Relaxed structures from a DFT study of these cases:
- HfCl4 adsorbed on a full inhibitor layer of butanoic acid (bound by nPrCOOH → C4H7O2* + ½ H2; 6.3 per nm²) on bare Ru(0001)
- the reaction HfCl4 → HfCl3* + Cl* at a full inhibitor layer of butanoic acid (bound by nPrCOOH → C4H7O2* + ½ H2; 6.3 per nm²) on bare Ru(0001)
- the reaction [C4H7O2]* + HfCl4 → Cl* + [C4H7O2]HfCl3* at a full inhibitor layer of butanoic acid (bound by nPrCOOH → C4H7O2* + ½ H2; 6.3 per nm²) on bare Ru(0001)
- HfCl4 adsorbed on a full inhibitor layer of butanoic acid (bound by nPrCOOH → C4H7O2* + ½ H2; 6.3 per nm²), less one molecule per cell, on bare Ru(0001)
- the reaction HfCl4 → HfCl3* + Cl* at a full inhibitor layer of butanoic acid (bound by nPrCOOH → C4H7O2* + ½ H2; 6.3 per nm²), less one molecule per cell, on bare Ru(0001)
- the reaction [C4H7O2]* + HfCl4 → Cl* + [C4H7O2]HfCl3* at a full inhibitor layer of butanoic acid (bound by nPrCOOH → C4H7O2* + ½ H2; 6.3 per nm²), less one molecule per cell, on bare Ru(0001)

They can include metastable forms and reference structures, such as a clean host or a free molecule. Learned potentials proposed many of the starting structures, and made any amorphous part.

A slab (C40Cl4H70HfO20Ru100), relaxed in r2SCAN+rVV10 with the first 50 atoms held:
235
Lattice="13.485 0 0 -6.7425 11.6784 0 0 0 32.5" pbc="T T F"
Ru 0 1.557 6
Ru 2.697 1.557 6
Ru 5.394 1.557 6
Ru 8.091 1.557 6
Ru 10.788 1.557 6
Ru -1.349 3.893 6
Ru 1.348 3.893 6
Ru 4.045 3.893 6
Ru 6.742 3.893 6
Ru 9.439 3.893 6
Ru -2.697 6.229 6
Ru 0 6.229 6
Ru 2.697 6.229 6
Ru 5.394 6.229 6
Ru 8.091 6.229 6
Ru -4.046 8.564 6
Ru -1.349 8.564 6
Ru 1.348 8.564 6
Ru 4.045 8.564 6
Ru 6.742 8.564 6
Ru -5.394 10.9 6
Ru -2.697 10.9 6
Ru 0 10.9 6
Ru 2.697 10.9 6
Ru 5.394 10.9 6
Ru 1.348 0.779 8.126
Ru 4.045 0.779 8.126
Ru 6.742 0.779 8.126
Ru 9.439 0.779 8.126
Ru 12.136 0.779 8.126
Ru 0 3.114 8.126
Ru 2.697 3.114 8.126
Ru 5.394 3.114 8.126
Ru 8.091 3.114 8.126
Ru 10.788 3.114 8.126
Ru -1.349 5.45 8.126
Ru 1.348 5.45 8.126
Ru 4.045 5.45 8.126
Ru 6.742 5.45 8.126
Ru 9.439 5.45 8.126
Ru -2.697 7.786 8.126
Ru 0 7.786 8.126
Ru 2.697 7.786 8.126
Ru 5.394 7.786 8.126
Ru 8.091 7.786 8.126
Ru -4.046 10.121 8.126
Ru -1.349 10.121 8.126
Ru 1.348 10.121 8.126
Ru 4.045 10.121 8.126
Ru 6.742 10.121 8.126
Ru 0.007 1.558 10.258
Ru 2.693 1.56 10.252
Ru 5.401 1.554 10.257
Ru 8.086 1.555 10.264
Ru 10.786 1.558 10.252
Ru -1.341 3.89 10.258
Ru 1.343 3.89 10.264
Ru 4.044 3.894 10.252
Ru 6.75 3.894 10.259
Ru 9.436 3.895 10.253
Ru -2.699 6.229 10.252
Ru 0.007 6.229 10.258
Ru 2.693 6.231 10.253
Ru 5.401 6.226 10.258
Ru 8.086 6.225 10.264
Ru -4.049 8.567 10.252
Ru -1.341 8.561 10.257
Ru 1.344 8.561 10.263
Ru 4.044 8.565 10.252
Ru 6.749 8.565 10.258
Ru -5.399 10.897 10.263
Ru -2.699 10.901 10.251
Ru 0.007 10.901 10.258
Ru 2.693 10.903 10.252
Ru 5.401 10.897 10.257
Ru 1.351 0.761 12.304
Ru 4.042 0.776 12.258
Ru 6.749 0.794 12.32
Ru 9.463 0.765 12.297
Ru 12.109 0.796 12.29
Ru 0.007 3.13 12.32
Ru 2.721 3.101 12.296
Ru 5.367 3.131 12.288
Ru 8.093 3.098 12.307
Ru 10.785 3.112 12.259
Ru 1.35 5.433 12.306
Ru 4.042 5.447 12.258
Ru 9.464 5.437 12.298
Ru -1.376 5.467 12.289
Ru 6.749 5.465 12.32
Ru -2.7 7.783 12.258
Ru 0.007 7.8 12.318
Ru 2.721 7.772 12.296
Ru 5.367 7.803 12.289
Ru 8.092 7.768 12.303
Ru -4.022 10.107 12.294
Ru -1.375 10.138 12.287
Ru 1.35 10.103 12.303
Ru 4.042 10.119 12.258
Ru 6.749 10.136 12.318
O 1.28 0.587 14.365
O 9.679 0.641 14.378
O 11.903 0.933 14.369
O 6.822 1.022 14.399
O 8.019 2.929 14.371
O 2.937 2.979 14.377
O 5.161 3.271 14.366
O 0.08 3.357 14.398
O 1.277 5.264 14.369
O 9.68 5.319 14.381
O -1.581 5.608 14.368
O 6.822 5.691 14.4
O 8.02 7.595 14.361
O 2.938 7.652 14.378
O 5.162 7.945 14.367
O 0.081 8.021 14.397
O 1.278 9.927 14.361
O -3.806 9.978 14.375
O -1.582 10.269 14.365
O 6.824 10.361 14.396
C 4.046 3.164 14.949
C -2.697 10.162 14.947
C 10.788 0.824 14.952
C 7.392 2.003 14.959
C 0.65 4.338 14.958
C -2.695 5.502 14.953
C 7.394 6.672 14.955
C 4.047 7.836 14.951
C 0.652 9.003 14.953
C -6.089 11.341 14.954
H 3.135 0.633 16.237
H 4.877 0.647 16.179
H 11.608 2.984 16.223
H 3.143 5.308 16.245
H 4.884 5.321 16.207
H -1.87 7.659 16.194
H 4.87 9.992 16.206
H 9.867 2.958 16.251
H -3.608 7.639 16.289
H 3.131 9.97 16.286
C 10.774 1.03 16.436
C 4.035 3.375 16.431
C -2.703 5.708 16.437
C 4.037 8.04 16.435
C -2.708 10.379 16.429
H -0.14 1.734 16.544
C 7.344 2.069 16.467
C 0.606 4.401 16.465
C 7.354 6.753 16.462
C 0.607 9.082 16.459
H -0.146 11.077 16.543
C -6.137 11.415 16.461
H 6.61 4.072 16.58
H -0.125 6.405 16.592
H 6.593 8.744 16.566
C 4.024 0.202 16.699
H 1.57 1.629 16.719
C 10.751 2.528 16.726
C 4.026 4.874 16.716
C -2.709 7.206 16.729
H 8.309 8.655 16.655
C 4.026 9.536 16.732
H 1.567 10.981 16.664
H 6.457 1.534 16.807
H 8.189 1.485 16.84
H 1.449 3.813 16.836
H -0.283 3.869 16.807
H 8.319 3.952 16.766
H 6.469 6.224 16.818
H 8.203 6.175 16.837
H 1.586 6.281 16.758
H 1.454 8.505 16.839
H -0.28 8.555 16.81
H -5.289 10.839 16.841
H 6.463 10.881 16.807
H 9.893 0.55 16.861
H 11.656 0.577 16.882
H 3.151 2.904 16.859
H 4.915 2.917 16.876
H -1.823 5.246 16.879
H 9.899 5.236 16.865
H 3.153 7.565 16.859
H 4.916 7.578 16.878
H -3.591 9.909 16.861
H -1.828 9.925 16.878
C 0.642 1.145 17.022
C 7.402 8.166 17.011
C 0.652 10.496 17.005
C 7.385 3.468 17.051
C 0.655 5.799 17.052
C 4.073 0.482 18.194
C 10.772 2.796 18.224
C 4.057 5.144 18.214
C -2.629 7.479 18.226
C 4.093 9.797 18.23
H 3.885 1.531 18.427
C 0.499 1.147 18.536
H 10.533 3.833 18.465
H 3.841 6.186 18.455
C 7.332 8.186 18.53
H -2.892 8.508 18.476
C 0.556 10.523 18.521
H 3.859 10.833 18.482
H 5.045 0.212 18.608
H 11.751 2.572 18.648
C 7.231 3.441 18.565
H 5.032 4.899 18.637
C 0.518 5.766 18.568
H -1.624 7.29 18.606
H 5.086 9.574 18.622
H 10.044 2.163 18.739
H 3.318 4.527 18.73
H -3.426 11.563 18.711
H 13.034 0.703 18.847
H -3.31 6.824 18.776
H 3.384 9.16 18.765
H 0.545 2.16 18.945
H 6.267 3.014 18.859
H -0.45 5.354 18.87
H 6.4 7.74 18.891
H 7.388 9.205 18.924
H -0.384 10.084 18.871
H 0.61 11.544 18.909
H 1.293 0.565 19.01
H 8.006 2.828 19.031
H 7.298 4.443 18.997
H 1.288 5.139 19.022
H 0.606 6.765 19.004
H 8.152 7.618 18.973
H 1.366 9.953 18.981
Cl 2.82 2.668 21.098
Cl -4.06 10.557 21.378
Cl 6.009 0.7 21.509
Hf 3.774 0.798 22.046
Cl 3.588 0.971 24.33

A slab (C40H70O20Ru100), relaxed in r2SCAN+rVV10 with the first 50 atoms held:
230
Lattice="13.485 0 0 -6.7425 11.6784 0 0 0 27.5" pbc="T T F"
Ru 0 1.557 6
Ru 2.697 1.557 6
Ru 5.394 1.557 6
Ru 8.091 1.557 6
Ru 10.788 1.557 6
Ru -1.349 3.893 6
Ru 1.348 3.893 6
Ru 4.045 3.893 6
Ru 6.742 3.893 6
Ru 9.439 3.893 6
Ru -2.697 6.229 6
Ru 0 6.229 6
Ru 2.697 6.229 6
Ru 5.394 6.229 6
Ru 8.091 6.229 6
Ru -4.046 8.564 6
Ru -1.349 8.564 6
Ru 1.348 8.564 6
Ru 4.045 8.564 6
Ru 6.742 8.564 6
Ru -5.394 10.9 6
Ru -2.697 10.9 6
Ru 0 10.9 6
Ru 2.697 10.9 6
Ru 5.394 10.9 6
Ru 1.348 0.779 8.126
Ru 4.045 0.779 8.126
Ru 6.742 0.779 8.126
Ru 9.439 0.779 8.126
Ru 12.136 0.779 8.126
Ru 0 3.114 8.126
Ru 2.697 3.114 8.126
Ru 5.394 3.114 8.126
Ru 8.091 3.114 8.126
Ru 10.788 3.114 8.126
Ru -1.349 5.45 8.126
Ru 1.348 5.45 8.126
Ru 4.045 5.45 8.126
Ru 6.742 5.45 8.126
Ru 9.439 5.45 8.126
Ru -2.697 7.786 8.126
Ru 0 7.786 8.126
Ru 2.697 7.786 8.126
Ru 5.394 7.786 8.126
Ru 8.091 7.786 8.126
Ru -4.046 10.121 8.126
Ru -1.349 10.121 8.126
Ru 1.348 10.121 8.126
Ru 4.045 10.121 8.126
Ru 6.742 10.121 8.126
Ru 0.007 1.558 10.257
Ru 2.694 1.56 10.252
Ru 5.4 1.555 10.258
Ru 8.086 1.555 10.263
Ru 10.786 1.559 10.253
Ru -1.342 3.89 10.258
Ru 1.344 3.89 10.263
Ru 4.044 3.894 10.253
Ru 6.749 3.894 10.257
Ru 9.436 3.896 10.252
Ru -2.699 6.23 10.253
Ru 0.007 6.23 10.257
Ru 2.694 6.231 10.252
Ru 5.4 6.226 10.258
Ru 8.086 6.226 10.263
Ru -4.049 8.567 10.252
Ru -1.342 8.562 10.258
Ru 1.344 8.562 10.263
Ru 4.044 8.566 10.253
Ru 6.749 8.565 10.257
Ru -5.399 10.897 10.263
Ru -2.699 10.902 10.253
Ru 0.007 10.901 10.257
Ru 2.694 10.903 10.252
Ru 5.4 10.897 10.258
Ru 1.349 0.761 12.302
Ru 4.041 0.776 12.259
Ru 6.749 0.795 12.319
Ru 9.463 0.765 12.297
Ru 12.109 0.797 12.289
Ru 0.006 3.13 12.319
Ru 2.72 3.101 12.297
Ru 5.367 3.132 12.289
Ru 8.092 3.097 12.302
Ru 10.784 3.112 12.259
Ru 1.349 5.433 12.302
Ru 4.041 5.448 12.26
Ru 9.463 5.437 12.297
Ru -1.376 5.468 12.289
Ru 6.749 5.466 12.319
Ru -2.701 7.783 12.26
Ru 0.006 7.802 12.319
Ru 2.72 7.772 12.297
Ru 5.367 7.803 12.289
Ru 8.092 7.769 12.302
Ru -4.022 10.108 12.297
Ru -1.376 10.139 12.289
Ru 1.349 10.104 12.302
Ru 4.041 10.119 12.259
Ru 6.749 10.137 12.319
O 1.28 0.588 14.359
O 9.68 0.643 14.381
O 11.903 0.936 14.37
O 6.822 1.021 14.399
O 8.023 2.924 14.36
O 2.938 2.979 14.382
O 5.161 3.271 14.37
O 0.08 3.357 14.399
O 1.28 5.26 14.361
O 9.68 5.315 14.382
O -1.582 5.606 14.369
O 6.822 5.693 14.399
O 8.023 7.596 14.36
O 2.938 7.651 14.382
O 5.161 7.942 14.369
O 0.079 8.028 14.399
O 1.28 9.931 14.361
O -3.805 9.987 14.382
O -1.582 10.279 14.37
O 6.822 10.364 14.399
C 10.789 0.825 14.954
C 7.395 2.002 14.954
C 4.047 3.161 14.954
C 0.652 4.338 14.954
C -2.696 5.496 14.954
C 7.395 6.674 14.954
C 4.047 7.832 14.954
C 0.652 9.009 14.954
C -2.696 10.169 14.955
C -6.091 11.345 14.953
H 4.87 0.644 16.198
H 11.615 2.977 16.204
H 4.871 5.315 16.203
H -1.871 7.65 16.202
H 4.873 9.986 16.201
H 3.133 0.622 16.313
H 9.877 2.958 16.307
H 3.133 5.293 16.303
H -3.609 7.628 16.303
H 3.135 9.965 16.304
C 10.782 1.025 16.439
C 4.041 3.362 16.44
C -2.702 5.697 16.44
C 4.041 8.033 16.439
C -2.701 10.37 16.44
C 7.354 2.083 16.46
C 0.612 4.419 16.46
C 7.355 6.755 16.46
C 0.612 9.089 16.46
C -6.13 11.428 16.459
H -0.155 1.738 16.57
H 1.561 1.656 16.632
H 8.309 3.986 16.649
H 6.594 4.076 16.567
H -0.149 6.411 16.568
H 6.594 8.747 16.569
H 8.309 8.657 16.65
H -0.148 11.082 16.574
C 4.037 0.188 16.739
C 10.778 2.521 16.739
C 4.034 4.858 16.738
H 1.566 6.321 16.651
C -2.708 7.194 16.738
C 4.036 9.53 16.737
H 1.568 10.991 16.652
H 8.204 1.507 16.836
H 6.469 1.555 16.816
H 1.462 3.843 16.836
H -0.272 3.889 16.816
H 6.47 6.226 16.816
H 8.204 6.178 16.836
H 1.461 8.511 16.834
H -0.273 8.561 16.816
H -5.279 10.853 16.835
H 6.472 10.899 16.818
H 9.9 0.551 16.868
H 11.663 0.561 16.878
H 3.159 2.887 16.869
H 4.922 2.9 16.878
H -1.821 5.235 16.878
H 9.902 5.222 16.869
H 3.159 7.559 16.869
H 4.922 7.57 16.878
H -3.583 9.896 16.87
H -1.82 9.906 16.878
C 0.662 1.164 17.004
C 7.404 3.497 17.008
C 0.661 5.832 17.009
C 7.404 8.168 17.009
C 0.663 10.501 17.012
C 4.136 0.45 18.236
C 10.866 2.781 18.237
C 4.119 5.122 18.235
C -2.622 7.457 18.235
C 4.123 9.793 18.235
C 0.615 1.185 18.524
H 3.885 1.48 18.494
C 7.341 3.513 18.528
H 10.63 3.815 18.493
C 0.597 5.846 18.529
H 3.869 6.152 18.49
C 7.342 8.182 18.529
H -2.872 8.488 18.49
C 0.603 10.512 18.531
H 3.873 10.823 18.49
H 5.143 0.249 18.603
H 11.866 2.564 18.613
H 5.122 4.919 18.612
H -1.619 7.253 18.611
H 5.127 9.59 18.61
H 10.169 2.14 18.782
H 3.431 4.471 18.782
H -3.31 6.807 18.782
H 3.436 9.142 18.782
H -3.288 11.476 18.789
H -0.308 0.733 18.899
H 0.67 2.204 18.916
H 6.409 3.07 18.892
H 7.403 4.53 18.924
H -0.335 5.402 18.892
H 0.658 6.863 18.926
H 6.41 7.739 18.892
H 7.404 9.199 18.926
H -0.33 10.071 18.895
H 0.669 11.528 18.931
H 1.446 0.622 18.952
H 8.161 2.94 18.963
H 1.417 5.273 18.965
H 8.162 7.608 18.964
H 1.422 9.934 18.963

A slab (C36Cl4H63HfO18Ru100), relaxed in r2SCAN+rVV10 with the first 50 atoms held:
222
Lattice="13.485 0 0 -6.7425 11.6784 0 0 0 30" pbc="T T F"
Ru 0 1.557 6
Ru 2.697 1.557 6
Ru 5.394 1.557 6
Ru 8.091 1.557 6
Ru 10.788 1.557 6
Ru -1.349 3.893 6
Ru 1.348 3.893 6
Ru 4.045 3.893 6
Ru 6.742 3.893 6
Ru 9.439 3.893 6
Ru -2.697 6.229 6
Ru 0 6.229 6
Ru 2.697 6.229 6
Ru 5.394 6.229 6
Ru 8.091 6.229 6
Ru -4.046 8.564 6
Ru -1.349 8.564 6
Ru 1.348 8.564 6
Ru 4.045 8.564 6
Ru 6.742 8.564 6
Ru -5.394 10.9 6
Ru -2.697 10.9 6
Ru 0 10.9 6
Ru 2.697 10.9 6
Ru 5.394 10.9 6
Ru 1.348 0.779 8.126
Ru 4.045 0.779 8.126
Ru 6.742 0.779 8.126
Ru 9.439 0.779 8.126
Ru 12.136 0.779 8.126
Ru 0 3.114 8.126
Ru 2.697 3.114 8.126
Ru 5.394 3.114 8.126
Ru 8.091 3.114 8.126
Ru 10.788 3.114 8.126
Ru -1.349 5.45 8.126
Ru 1.348 5.45 8.126
Ru 4.045 5.45 8.126
Ru 6.742 5.45 8.126
Ru 9.439 5.45 8.126
Ru -2.697 7.786 8.126
Ru 0 7.786 8.126
Ru 2.697 7.786 8.126
Ru 5.394 7.786 8.126
Ru 8.091 7.786 8.126
Ru -4.046 10.121 8.126
Ru -1.349 10.121 8.126
Ru 1.348 10.121 8.126
Ru 4.045 10.121 8.126
Ru 6.742 10.121 8.126
Ru 0.003 1.553 10.241
Ru 8.085 1.555 10.247
Ru 9.439 3.896 10.247
Ru 4.041 8.567 10.244
Ru 2.695 1.561 10.253
Ru 5.401 1.551 10.258
Ru 10.788 1.557 10.251
Ru -1.344 3.889 10.256
Ru 1.348 3.888 10.26
Ru 4.047 3.891 10.255
Ru 6.749 3.893 10.255
Ru -2.698 6.229 10.254
Ru 0.007 6.228 10.259
Ru 2.693 6.23 10.253
Ru 5.4 6.227 10.256
Ru 8.087 6.225 10.262
Ru -4.049 8.567 10.252
Ru -1.341 8.565 10.263
Ru 1.346 8.565 10.273
Ru 6.747 8.568 10.262
Ru -5.4 10.896 10.263
Ru -2.698 10.9 10.259
Ru 0.008 10.897 10.271
Ru 2.693 10.898 10.259
Ru 5.397 10.892 10.257
Ru 1.341 0.769 12.298
Ru 4.045 0.777 12.262
Ru 6.766 0.789 12.323
Ru 9.484 0.77 12.268
Ru 12.082 0.785 12.266
Ru -0.007 3.108 12.306
Ru 2.733 3.102 12.307
Ru 5.386 3.121 12.294
Ru 8.113 3.092 12.295
Ru 10.793 3.072 12.266
Ru 1.346 5.425 12.306
Ru 4.045 5.448 12.256
Ru 9.466 5.435 12.299
Ru -1.376 5.461 12.292
Ru 6.752 5.462 12.315
Ru -2.701 7.785 12.261
Ru 0.003 7.798 12.317
Ru 2.722 7.77 12.305
Ru 5.362 7.809 12.294
Ru 8.09 7.769 12.299
Ru -4.033 10.111 12.298
Ru -1.385 10.141 12.312
Ru 1.355 10.109 12.34
Ru 4.038 10.164 12.277
Ru 6.73 10.151 12.325
O 8.011 7.601 14.349
O 1.217 0.657 14.359
O 7.003 0.954 14.399
O 8.205 2.856 14.351
O 3.004 3.066 14.402
O 0.089 3.294 14.354
O 5.237 3.258 14.372
O 1.249 5.221 14.367
O 9.677 5.338 14.384
O -1.577 5.54 14.371
O 6.847 5.675 14.387
O 2.936 7.607 14.387
O 5.158 7.9 14.378
O 0.05 7.992 14.383
O 1.24 9.901 14.43
O -3.872 10.049 14.373
O -1.644 10.308 14.411
O 6.686 10.48 14.415
C 7.722 1.846 14.934
C 0.668 4.257 14.935
C 7.399 6.668 14.942
C 4.118 3.306 14.951
C -2.691 5.448 14.959
C 4.044 7.791 14.963
C 0.615 8.953 14.983
C -2.777 10.248 14.969
C -6.229 11.47 14.957
H -0.806 1.844 15.88
H 3.217 0.859 16.141
H 3.158 9.963 16.114
H -1.852 7.536 16.245
H 4.902 9.962 16.171
H 11.636 0.493 16.285
H 4.955 0.71 16.321
H 8.801 0.773 16.345
H 3.699 4.792 16.344
C 0.268 0.062 16.419
C 8.119 1.631 16.368
C 4.09 3.765 16.387
C 0.677 4.203 16.438
C 7.338 6.753 16.444
C 4.027 8.03 16.445
C -2.848 10.519 16.446
H 6.164 4.223 16.453
C -2.677 5.579 16.456
H -3.574 7.529 16.51
H 6.598 8.749 16.545
C 0.54 8.918 16.491
C 12.556 1.01 16.576
H 9.788 2.937 16.619
H 1.894 5.941 16.595
H 8.316 8.654 16.58
C 3.998 0.346 16.713
H 1.387 3.413 16.704
C 4.014 9.548 16.655
H -0.105 10.94 16.708
H 1.157 0.548 16.828
H 8.242 3.721 16.823
H -0.296 3.832 16.765
H 8.158 6.143 16.84
H 6.422 6.261 16.771
C -2.642 7.06 16.83
H 1.36 8.279 16.831
H -0.369 8.382 16.759
H -3.8 10.145 16.829
H 7.244 1.29 16.925
H 3.337 3.186 16.924
H -1.791 5.082 16.852
H 9.926 5.102 16.878
H 0.215 6.225 16.913
H 3.144 7.569 16.887
H 4.91 7.595 16.91
C 7.42 8.175 16.975
H -2.037 9.997 16.955
H 6.837 10.809 16.96
C 8.791 2.804 17.051
C 5.426 3.749 17.102
C 1.026 5.518 17.103
H 1.575 10.695 17.076
H 5.754 2.715 17.233
C 0.589 10.256 17.199
C 12.452 1.524 18.005
H 11.599 2.196 18.129
C 3.967 9.927 18.127
C 3.862 0.636 18.201
H -0.129 2.074 18.279
C -2.423 7.246 18.324
H 3.823 11.002 18.258
H 3.905 1.704 18.419
H 4.965 5.457 18.364
C 5.352 4.438 18.459
C 7.397 8.222 18.495
H 2.909 0.258 18.584
C 8.875 2.593 18.556
C 1.28 5.374 18.595
H -1.424 6.914 18.62
H -2.536 8.29 18.625
H 3.142 9.423 18.637
H 4.891 9.648 18.639
H 12.337 0.695 18.709
C 0.277 10.125 18.684
H 4.659 0.15 18.77
H 9.414 1.672 18.801
H 2.12 4.699 18.786
H 6.335 4.499 18.93
H -3.144 6.658 18.898
H 8.239 7.669 18.918
H 6.482 7.774 18.895
H 7.454 9.248 18.869
H -0.744 9.774 18.851
H 7.875 2.507 18.99
H 9.386 3.419 19.054
H 4.687 3.904 19.144
H 0.406 4.964 19.109
H 1.515 6.336 19.058
H 0.944 9.406 19.167
H 0.393 11.081 19.201
Cl -1.765 4.001 20.769
Cl 1.328 1.806 20.906
Cl 11.354 0.279 21.427
Hf -0.801 2.138 21.724
Cl -0.627 2.519 23.983

A slab (C36Cl4H63HfO18Ru100), relaxed in r2SCAN+rVV10 with the first 50 atoms held:
222
Lattice="13.485 0 0 -6.7425 11.6784 0 0 0 30" pbc="T T F"
Ru 0 1.557 6
Ru 2.697 1.557 6
Ru 5.394 1.557 6
Ru 8.091 1.557 6
Ru 10.788 1.557 6
Ru -1.349 3.893 6
Ru 1.348 3.893 6
Ru 4.045 3.893 6
Ru 6.742 3.893 6
Ru 9.439 3.893 6
Ru -2.697 6.229 6
Ru 0 6.229 6
Ru 2.697 6.229 6
Ru 5.394 6.229 6
Ru 8.091 6.229 6
Ru -4.046 8.564 6
Ru -1.349 8.564 6
Ru 1.348 8.564 6
Ru 4.045 8.564 6
Ru 6.742 8.564 6
Ru -5.394 10.9 6
Ru -2.697 10.9 6
Ru 0 10.9 6
Ru 2.697 10.9 6
Ru 5.394 10.9 6
Ru 1.348 0.779 8.126
Ru 4.045 0.779 8.126
Ru 6.742 0.779 8.126
Ru 9.439 0.779 8.126
Ru 12.136 0.779 8.126
Ru 0 3.114 8.126
Ru 2.697 3.114 8.126
Ru 5.394 3.114 8.126
Ru 8.091 3.114 8.126
Ru 10.788 3.114 8.126
Ru -1.349 5.45 8.126
Ru 1.348 5.45 8.126
Ru 4.045 5.45 8.126
Ru 6.742 5.45 8.126
Ru 9.439 5.45 8.126
Ru -2.697 7.786 8.126
Ru 0 7.786 8.126
Ru 2.697 7.786 8.126
Ru 5.394 7.786 8.126
Ru 8.091 7.786 8.126
Ru -4.046 10.121 8.126
Ru -1.349 10.121 8.126
Ru 1.348 10.121 8.126
Ru 4.045 10.121 8.126
Ru 6.742 10.121 8.126
Ru 0.002 1.55 10.24
Ru 2.698 1.556 10.248
Ru 8.083 1.555 10.248
Ru 1.345 3.89 10.246
Ru 9.438 3.898 10.246
Ru 4.042 8.563 10.247
Ru 5.401 1.548 10.261
Ru 10.788 1.556 10.252
Ru -1.347 3.886 10.254
Ru 4.049 3.891 10.256
Ru 6.739 3.889 10.261
Ru -2.697 6.227 10.256
Ru 0.006 6.228 10.256
Ru 2.696 6.234 10.253
Ru 5.396 6.223 10.264
Ru 8.091 6.224 10.263
Ru -4.05 8.566 10.253
Ru -1.342 8.565 10.261
Ru 1.344 8.566 10.27
Ru 6.749 8.566 10.261
Ru -5.401 10.896 10.264
Ru -2.701 10.904 10.253
Ru 0.009 10.899 10.269
Ru 2.692 10.899 10.256
Ru 5.398 10.893 10.258
Ru 1.343 0.77 12.305
Ru 4.034 0.8 12.268
Ru 6.766 0.791 12.329
Ru 9.482 0.769 12.266
Ru 12.081 0.786 12.268
Ru -0.001 3.097 12.304
Ru 2.697 3.087 12.254
Ru 5.361 3.108 12.32
Ru 8.111 3.097 12.288
Ru 10.789 3.071 12.265
Ru 1.347 5.42 12.295
Ru 4.047 5.412 12.292
Ru 9.476 5.436 12.303
Ru -1.363 5.451 12.287
Ru 6.77 5.463 12.313
Ru -2.698 7.785 12.262
Ru -0.001 7.799 12.315
Ru 2.721 7.783 12.301
Ru 5.364 7.809 12.294
Ru 8.095 7.768 12.302
Ru -4.033 10.114 12.296
Ru -1.389 10.147 12.307
Ru 1.351 10.112 12.336
Ru 6.724 10.146 12.323
Ru 4.037 10.167 12.274
O 8.224 2.88 14.337
O 4.083 5.189 14.35
O 1.208 0.642 14.373
O 7.05 0.964 14.406
O 0.159 3.24 14.366
O 5.18 3.232 14.429
O 1.306 5.172 14.355
O 9.726 5.356 14.392
O -1.522 5.49 14.36
O 6.902 5.657 14.387
O 8.016 7.609 14.362
O 2.918 7.76 14.364
O 5.156 7.902 14.366
O 0.045 8 14.384
O 1.208 9.925 14.42
O -3.874 10.048 14.366
O -1.648 10.327 14.401
O 6.679 10.466 14.415
C 7.784 1.852 14.925
C 0.734 4.214 14.936
C 7.422 6.662 14.949
C 4.033 7.852 14.944
C 4.618 4.226 14.968
C -2.635 5.448 14.956
C 0.596 8.973 14.978
C -2.782 10.279 14.957
C -6.228 11.444 14.968
H 3.168 0.931 16.005
H -0.679 1.849 15.986
H -1.883 7.636 16.139
H 3.153 10.018 16.09
H 4.905 0.82 16.192
H 4.895 10.019 16.176
H 8.87 0.719 16.284
C 8.262 1.628 16.334
H -3.613 7.534 16.303
C 0.31 0 16.443
H 11.703 0.556 16.412
H 10.05 2.801 16.446
C 0.768 4.182 16.441
C -2.604 5.648 16.442
C 4.016 8.085 16.426
C -2.863 10.617 16.417
C 4.492 4.276 16.469
C 7.341 6.735 16.453
H 6.627 8.738 16.517
C 0.514 8.958 16.487
C 3.956 0.458 16.602
H 2.043 5.875 16.63
C 4.001 9.602 16.644
H -0.102 10.999 16.643
C 12.664 1.012 16.674
H 1.492 3.407 16.731
H 3.572 3.734 16.727
H 8.586 3.712 16.696
H 4.311 5.318 16.743
H 0.35 6.243 16.741
C -2.677 7.151 16.712
H 8.339 8.621 16.695
H 1.234 0.421 16.845
H -0.198 3.809 16.789
H 6.592 4.063 16.812
H -1.678 5.241 16.85
H 6.417 6.24 16.756
H 1.335 8.326 16.84
H -0.396 8.426 16.761
H -3.809 10.241 16.815
C 9.07 2.763 16.934
H 10.038 5.141 16.909
H 8.155 6.119 16.857
H 3.13 7.624 16.861
H 4.898 7.647 16.89
H 7.403 1.374 16.961
C 7.406 8.15 17.005
H -2.042 10.139 16.952
H 6.844 10.741 16.959
C 1.106 5.521 17.063
H 1.559 10.727 17.073
H 5.671 2.621 17.157
C 0.561 10.31 17.171
C 5.661 3.707 17.256
C 3.813 0.82 18.074
C -0.83 1.495 18.116
C 3.928 9.974 18.115
H 3.761 1.899 18.232
C -2.561 7.45 18.197
H 3.804 11.051 18.249
H 11.897 2.264 18.277
H 0.14 1.922 18.387
C 9.22 2.598 18.439
H -2.758 8.5 18.418
H 2.898 0.383 18.489
C 7.264 8.183 18.52
C 1.187 5.459 18.579
H -1.562 7.206 18.573
H 3.082 9.482 18.603
H 4.835 9.674 18.646
C 0.2 10.217 18.647
H 4.66 0.439 18.652
H 9.7 1.648 18.69
C 5.573 4.114 18.72
H 12.454 0.676 18.811
H 5.649 5.201 18.827
H -3.278 6.854 18.769
H 6.302 7.771 18.84
H -0.826 9.87 18.79
H 8.241 2.604 18.926
H 9.818 3.399 18.881
H 1.975 4.772 18.905
H 7.331 9.204 18.908
H 0.247 5.108 19.015
H 1.405 6.441 19.009
H 8.046 7.594 19.004
H 0.297 11.187 19.144
H 4.617 3.812 19.159
H 0.851 9.512 19.172
H 6.366 3.666 19.32
Cl 1.086 0.227 20.956
Cl -2.653 9.648 21.137
Cl 4.521 1.706 21.558
Hf -3.603 11.583 21.944
Cl -3.904 11.363 24.212
